Relaxed structures: V3Mo2

Hydrostatic pressure was applied to V3Mo2. The atoms and the lattice relaxed at each pressure.

V3Mo2 (R-3m), relaxed in AM05 (VASP):
{"group": "R-3m", "cell": {"a": 4.227, "c": 13.369}, "sites": [["Mo", "6c", 0, 0, 0.4016], ["V", "3a", 0, 0, 0], ["V", "6c", 0, 0, 0.2022]]}

V3Mo2 (R-3m), relaxed in mBEEF (VASP):
{"group": "R-3m", "cell": {"a": 4.226, "c": 13.559}, "sites": [["Mo", "6c", 0, 0, 0.4019], ["V", "3a", 0, 0, 0], ["V", "6c", 0, 0, 0.2025]]}

V3Mo2 (R-3m), at 3 GPa, relaxed in r2SCAN (our DFT code):
{"group": "R-3m", "cell": {"a": 4.222, "c": 13.538}, "sites": [["Mo", "6c", 0, 0, 0.4019], ["V", "3a", 0, 0, 0], ["V", "6c", 0, 0, 0.2025]]}

V3Mo2 (R-3m), at 3 GPa, relaxed in PBEsol (our DFT code):
{"group": "R-3m", "cell": {"a": 4.211, "c": 13.323}, "sites": [["Mo", "6c", 0, 0, 0.4016], ["V", "3a", 0, 0, 0], ["V", "6c", 0, 0, 0.2022]]}

V3Mo2 (R-3m), at 3 GPa, relaxed in AM05 (VASP):
{"group": "R-3m", "cell": {"a": 4.21, "c": 13.303}, "sites": [["Mo", "6c", 0, 0, 0.4015], ["V", "3a", 0, 0, 0], ["V", "6c", 0, 0, 0.2021]]}

V3Mo2 (R-3m), at 3 GPa, relaxed in mBEEF (VASP):
{"group": "R-3m", "cell": {"a": 4.206, "c": 13.509}, "sites": [["Mo", "6c", 0, 0, 0.4019], ["V", "3a", 0, 0, 0], ["V", "6c", 0, 0, 0.2025]]}

V3Mo2 (R-3m), at 3 GPa, relaxed in HSE06 (our DFT code):
{"group": "R-3m", "cell": {"a": 4.166, "c": 13.715}, "sites": [["Mo", "6c", 0, 0, 0.4023], ["V", "3a", 0, 0, 0], ["V", "6c", 0, 0, 0.2025]]}

V3Mo2 (R-3m), at 6 GPa, relaxed in r2SCAN (our DFT code):
{"group": "R-3m", "cell": {"a": 4.206, "c": 13.474}, "sites": [["Mo", "6c", 0, 0, 0.4019], ["V", "3a", 0, 0, 0], ["V", "6c", 0, 0, 0.2024]]}

V3Mo2 (R-3m), at 6 GPa, relaxed in PBEsol (our DFT code):
{"group": "R-3m", "cell": {"a": 4.196, "c": 13.257}, "sites": [["Mo", "6c", 0, 0, 0.4015], ["V", "3a", 0, 0, 0], ["V", "6c", 0, 0, 0.202]]}

V3Mo2 (R-3m), at 6 GPa, relaxed in AM05 (VASP):
{"group": "R-3m", "cell": {"a": 4.195, "c": 13.239}, "sites": [["Mo", "6c", 0, 0, 0.4015], ["V", "3a", 0, 0, 0], ["V", "6c", 0, 0, 0.202]]}

V3Mo2 (R-3m), at 6 GPa, relaxed in mBEEF (VASP):
{"group": "R-3m", "cell": {"a": 4.189, "c": 13.456}, "sites": [["Mo", "6c", 0, 0, 0.4018], ["V", "3a", 0, 0, 0], ["V", "6c", 0, 0, 0.2023]]}

V3Mo2 (R-3m), at 6 GPa, relaxed in HSE06 (our DFT code):
{"group": "R-3m", "cell": {"a": 4.152, "c": 13.643}, "sites": [["Mo", "6c", 0, 0, 0.4023], ["V", "3a", 0, 0, 0], ["V", "6c", 0, 0, 0.2024]]}

V3Mo2 (R-3m), at 12 GPa, relaxed in r2SCAN (our DFT code):
{"group": "R-3m", "cell": {"a": 4.177, "c": 13.351}, "sites": [["Mo", "6c", 0, 0, 0.4018], ["V", "3a", 0, 0, 0], ["V", "6c", 0, 0, 0.2022]]}

V3Mo2 (R-3m), at 12 GPa, relaxed in PBEsol (our DFT code):
{"group": "R-3m", "cell": {"a": 4.168, "c": 13.135}, "sites": [["Mo", "6c", 0, 0, 0.4014], ["V", "3a", 0, 0, 0], ["V", "6c", 0, 0, 0.2018]]}

V3Mo2 (R-3m), at 12 GPa, relaxed in AM05 (VASP):
{"group": "R-3m", "cell": {"a": 4.167, "c": 13.118}, "sites": [["Mo", "6c", 0, 0, 0.4013], ["V", "3a", 0, 0, 0], ["V", "6c", 0, 0, 0.2017]]}

V3Mo2 (R-3m), at 12 GPa, relaxed in mBEEF (VASP):
{"group": "R-3m", "cell": {"a": 4.159, "c": 13.346}, "sites": [["Mo", "6c", 0, 0, 0.4017], ["V", "3a", 0, 0, 0], ["V", "6c", 0, 0, 0.202]]}

V3Mo2 (R-3m), at 12 GPa, relaxed in HSE06 (our DFT code):
{"group": "R-3m", "cell": {"a": 4.127, "c": 13.513}, "sites": [["Mo", "6c", 0, 0, 0.4022], ["V", "3a", 0, 0, 0], ["V", "6c", 0, 0, 0.2021]]}
